Relaxed surfaces of CuSiAgMgS4 (I-4)

Miller indices refer to the conventional cell with roughly a = 5.4 Å, c = 11.0 Å. A slab's termination, or an adsorbate's site, needn't be the most stable one. Unless it was free, the lattice is the bulk crystal's, which may come from another functional.

A (110) slab with H2O added as an adsorbate (Ag6Cu6H2Mg6OS24Si6), relaxed in r2SCAN with the first 28 atoms held:
51
Lattice="7.5817 0 0 0 11.1723 0 0 0 25.7725" pbc="T T F"
S 4.128 10.132 6.011
S 0.019 4.38 6.08
Ag 2.673 8.39 6.545
Mg 1.893 3.43 7.046
S 5.841 6.94 7.589
S 2.041 1.168 7.711
S 5.559 1.4 7.777
Si 7.432 5.58 7.777
Si 3.933 11.154 7.789
S 1.776 6.701 7.92
Cu 7.546 0.479 8.307
Cu 3.958 6.022 8.283
S 7.53 4.385 9.622
S 3.74 9.971 9.622
Ag 1.895 2.793 9.741
Mg 5.686 2.793 9.741
Mg 1.895 8.379 9.741
Ag 5.686 8.379 9.741
S 3.842 4.385 9.86
S 0.051 9.971 9.86
Si 0 0 11.636
Cu 3.791 0 11.636
S 5.805 1.201 11.585
Cu 0 5.586 11.636
Si 3.791 5.586 11.636
S 2.014 6.788 11.585
S 1.777 1.201 11.688
S 5.567 6.788 11.688
S 7.563 9.876 13.349
S 3.78 4.325 13.373
Mg 1.821 2.837 13.544
Mg 5.608 8.386 13.53
S 3.792 9.999 13.629
S 7.534 4.42 13.66
Ag 2.022 8.2 13.694
Ag 5.803 2.555 13.816
Cu 7.375 0.365 14.901
Cu 3.72 6.004 14.926
S 1.952 1.133 15.347
Si 7.379 5.54 15.518
S 5.716 6.949 15.49
Si 3.797 11.073 15.516
S 1.687 6.683 15.687
S 5.507 1.117 15.857
Mg 1.48 8.914 16.563
Ag 1.026 2.785 16.748
H 6.533 8.554 16.793
O 7.18 9.242 17.091
H 6.687 10.079 17.119
S 3.561 9.827 17.171
S 7.092 4.486 17.267

A (110) slab with H2O added as an adsorbate (Ag6Cu6H2Mg6OS24Si6), relaxed in HSE06+D4 with the first 28 atoms held:
51
Lattice="7.5817 0 0 0 11.1723 0 0 0 25.7725" pbc="T T F"
S 4.128 10.132 6.011
S 0.019 4.38 6.08
Ag 2.673 8.39 6.545
Mg 1.893 3.43 7.046
S 5.841 6.94 7.589
S 2.041 1.168 7.711
S 5.559 1.4 7.777
Si 7.432 5.58 7.777
Si 3.933 11.154 7.789
S 1.776 6.701 7.92
Cu 7.546 0.479 8.307
Cu 3.958 6.022 8.283
S 7.53 4.385 9.622
S 3.74 9.971 9.622
Ag 1.895 2.793 9.741
Mg 5.686 2.793 9.741
Mg 1.895 8.379 9.741
Ag 5.686 8.379 9.741
S 3.842 4.385 9.86
S 0.051 9.971 9.86
Si 0 0 11.636
Cu 3.791 0 11.636
S 5.805 1.201 11.585
Cu 0 5.586 11.636
Si 3.791 5.586 11.636
S 2.014 6.788 11.585
S 1.777 1.201 11.688
S 5.567 6.788 11.688
S 3.767 4.315 13.346
S 7.553 9.869 13.326
Mg 1.816 2.844 13.507
Mg 5.61 8.391 13.502
S 7.538 4.407 13.647
Ag 1.992 8.248 13.619
S 3.801 9.987 13.616
Ag 5.756 2.595 13.757
Cu 7.353 0.369 14.862
Cu 3.749 5.975 14.933
S 1.962 1.142 15.285
S 5.757 6.956 15.444
Si 7.411 5.557 15.472
Si 3.794 11.097 15.465
S 1.686 6.717 15.61
S 5.478 1.154 15.805
Mg 1.48 8.921 16.519
Ag 1.111 2.814 16.718
H 6.549 8.536 16.724
O 7.181 9.238 17.017
S 3.551 9.847 17.113
H 6.667 10.052 17.107
S 7.15 4.506 17.22
